Relaxed structures from a DFT study of the gas-phase addition RuO4 + SiH4 → RuH(O)3(SiH3O)

They can include metastable forms and fragments. Learned potentials proposed many of the starting structures.

A free molecule (4 H, 4 O, 1 Ru and 1 Si atoms, singlet), relaxed in ωB97X-D3(BJ):
10
pbc="F F F"
Ru -1.358 0.16 -0.319
H -2.419 -0.914 0.135
O -0.844 -0.232 1.254
O -2.288 1.521 -0.227
O -1.668 -0.627 -1.768
O 0.47 0.306 -0.809
Si 1.737 0.003 0.232
H 2.945 0.365 -0.549
H 1.781 -1.431 0.605
H 1.644 0.849 1.447
